Relaxed structures: Pnma BiF3(101) on R3m Sb2TeSe2(0001)

1 cell of BiF3(101) on 4 of Sb2TeSe2(0001), with [010] along [10-10]; the film is strained by +2.0% and −0.3% in the plane and −0.7% along its normal. The learned potential PET-MAD placed the film on the substrate, for up to three pairs of terminations. DFT then relaxed up to 6 Å on each side of the interface, with the rest of the substrate held and the rest of the film rigid, and the same atoms of each slab alone.

The interface (20 Bi, 60 F, 24 Sb, 24 Se and 12 Te atoms), relaxed in r2SCAN+rVV10:
140
Lattice="0 7.1247 0 -8.227 0 0 0 0 60.48" pbc="T T F"
Se -8.222 2.375 6.546
Se -4.108 2.375 6.546
Se -6.165 5.937 6.546
Se -2.052 5.937 6.546
Sb -8.225 -0.001 8.041
Sb -4.111 -0.001 8.041
Sb -6.168 3.562 8.041
Sb -2.054 3.562 8.041
Se -6.165 1.19 9.872
Se -2.051 1.19 9.872
Se -8.221 4.752 9.872
Se -4.108 4.752 9.872
Sb -4.114 2.375 11.72
Sb 0 2.375 11.72
Sb -6.17 5.937 11.72
Sb -2.057 5.937 11.72
Te -4.114 0 13.49
Te 0 0 13.49
Te -6.17 3.562 13.49
Te -2.057 3.562 13.49
Se -6.17 1.188 16.478
Se -2.057 1.188 16.478
Se -4.114 4.75 16.478
Se 0 4.75 16.478
Sb -4.114 2.375 17.985
Sb 0 2.375 17.985
Sb -6.17 5.937 17.985
Sb -2.057 5.937 17.985
Se -4.114 0 19.792
Se 0 0 19.792
Se -6.17 3.562 19.792
Se -2.057 3.562 19.792
Sb -6.17 1.188 21.639
Sb -2.057 1.188 21.639
Sb -4.114 4.75 21.639
Sb 0 4.75 21.639
Te -4.114 2.375 23.409
Te 0 2.375 23.409
Te -6.17 5.937 23.409
Te -2.057 5.937 23.409
Se -4.114 0 26.397
Se 0 0 26.397
Se -6.17 3.562 26.397
Se -2.057 3.562 26.397
Sb -6.17 1.188 27.904
Sb -2.057 1.188 27.904
Sb -4.114 4.75 27.904
Sb 0 4.75 27.904
Se -6.161 5.939 29.737
Se -2.063 5.911 29.724
Se -8.223 2.379 29.752
Se -4.111 2.382 29.759
Sb -6.172 3.543 31.598
Sb -2.068 3.592 31.6
Sb -8.21 7.103 31.553
Sb -4.125 7.09 31.569
Te -6.186 1.158 33.302
Te -2.032 1.162 33.31
Te -8.219 4.757 33.384
Te -4.122 4.755 33.389
F -4.223 2.127 35.508
F -7.974 2.057 36.016
F -6.168 4.249 36.32
F -6.2 6.922 36.302
Bi -2.225 2.026 36.708
F -1.562 4.3 36.932
F -1.54 6.884 36.944
Bi -6.024 2.048 37.008
Bi -7.48 5.603 37.481
F -3.821 0.687 37.604
F -3.807 3.342 37.703
Bi -3.095 5.584 38.109
F -7.496 0.661 38.386
F -7.506 3.388 38.378
F -5.727 5.589 38.84
F -1.742 2.006 38.905
F -1.274 5.582 39.332
F -5.543 2.021 39.609
F -3.656 6.869 40.044
F -3.632 4.347 40.08
Bi -7.862 2.03 40.281
Bi -3.481 2.031 40.788
F -7.296 4.308 40.804
F -7.308 6.873 40.788
F -1.442 0.729 41.244
F -1.436 3.321 41.234
Bi -5.294 5.589 41.213
Bi -0.833 5.594 41.712
F -5.098 0.744 41.94
F -5.093 3.326 41.957
F -3.247 5.595 42.539
F -7.545 2.028 42.619
F -7.031 5.606 43.04
F -3.1 2.027 43.116
F -1.245 4.308 43.715
F -1.258 6.886 43.705
Bi -5.512 2.02 43.936
Bi -1.053 2.037 44.441
F -4.907 4.298 44.409
F -4.906 6.898 44.44
F -7.255 0.729 44.893
F -7.249 3.321 44.883
Bi -2.88 5.589 44.862
Bi -6.646 5.594 45.361
F -2.684 0.744 45.589
F -2.679 3.326 45.606
F -0.833 5.595 46.188
F -5.131 2.028 46.268
F -4.617 5.606 46.689
F -0.686 2.027 46.765
F -7.058 4.308 47.364
F -7.071 6.886 47.354
Bi -3.098 2.02 47.585
Bi -6.866 2.037 48.09
F -2.493 4.298 48.058
F -2.492 6.898 48.089
F -4.864 0.748 48.526
F -4.863 3.322 48.522
Bi -0.464 5.595 48.536
Bi -4.346 5.595 49.048
F -0.273 0.768 49.262
F -0.275 3.3 49.257
F -6.608 5.604 49.686
F -2.667 2.03 49.967
F -2.166 5.586 50.44
F -6.453 2.031 50.501
F -4.652 4.263 50.961
F -4.66 6.921 50.964
Bi -0.837 2.027 51.194
F -0.093 4.269 51.667
F -0.091 6.924 51.681
Bi -4.66 2.02 51.832
F -2.381 0.731 52.362
F -2.376 3.329 52.381
Bi -6.085 5.581 52.428
Bi -1.655 5.585 52.603
F -5.878 0.69 53.076
F -5.887 3.36 53.066
F -4.152 5.58 53.386
F -7.952 5.571 53.892

The strained slab of Pnma BiF3(101) alone (20 Bi and 60 F atoms), relaxed in r2SCAN+rVV10:
80
Lattice="0 7.1247 0 -8.227 0 0 0 0 32" pbc="T T F"
F -4.246 2.03 6.794
F -7.968 2.019 7.287
F -6.236 4.258 7.625
F -6.238 6.92 7.625
Bi -2.298 2.025 8.053
Bi -6.066 2.025 8.264
F -1.555 4.281 8.304
F -1.562 6.888 8.292
Bi -7.478 5.587 8.84
F -3.829 0.695 8.983
F -3.827 3.349 8.988
Bi -3.08 5.586 9.461
F -7.521 0.678 9.71
F -7.524 3.371 9.711
F -1.789 2.024 10.203
F -5.713 5.591 10.17
F -1.268 5.589 10.695
F -5.555 2.037 10.977
F -3.646 4.323 11.395
F -3.645 6.853 11.389
Bi -7.807 2.024 11.617
Bi -3.451 2.024 12.145
F -7.281 4.3 12.148
F -7.286 6.865 12.134
F -1.432 0.725 12.591
F -1.426 3.317 12.581
Bi -5.284 5.585 12.56
Bi -0.824 5.59 13.058
F -5.089 0.74 13.287
F -5.083 3.322 13.303
F -3.237 5.592 13.886
F -7.535 2.025 13.966
F -7.021 5.603 14.386
F -3.09 2.024 14.463
F -1.235 4.305 15.062
F -1.248 6.882 15.052
Bi -5.502 2.017 15.283
Bi -1.043 2.034 15.788
F -4.897 4.295 15.756
F -4.896 6.894 15.787
F -7.245 0.725 16.24
F -7.239 3.317 16.23
Bi -2.87 5.585 16.209
Bi -6.637 5.59 16.707
F -2.675 0.74 16.936
F -2.669 3.322 16.952
F -0.823 5.592 17.535
F -5.121 2.025 17.615
F -4.608 5.603 18.035
F -0.676 2.024 18.112
F -7.048 4.305 18.711
F -7.061 6.882 18.701
Bi -3.088 2.017 18.932
Bi -6.856 2.034 19.437
F -2.484 4.295 19.405
F -2.482 6.894 19.436
F -4.854 0.745 19.873
F -4.853 3.318 19.869
Bi -0.454 5.592 19.883
Bi -4.336 5.591 20.395
F -0.264 0.765 20.609
F -0.265 3.296 20.604
F -6.598 5.601 21.033
F -2.657 2.026 21.314
F -6.444 2.028 21.848
F -2.156 5.582 21.787
F -4.642 4.259 22.308
F -4.65 6.917 22.311
Bi -0.827 2.024 22.541
F -0.084 4.265 23.014
F -0.082 6.92 23.028
Bi -4.65 2.016 23.179
F -2.372 0.728 23.709
F -2.366 3.325 23.727
Bi -6.076 5.578 23.775
Bi -1.645 5.582 23.95
F -5.868 0.687 24.423
F -5.877 3.356 24.412
F -4.142 5.577 24.732
F -7.943 5.568 25.239
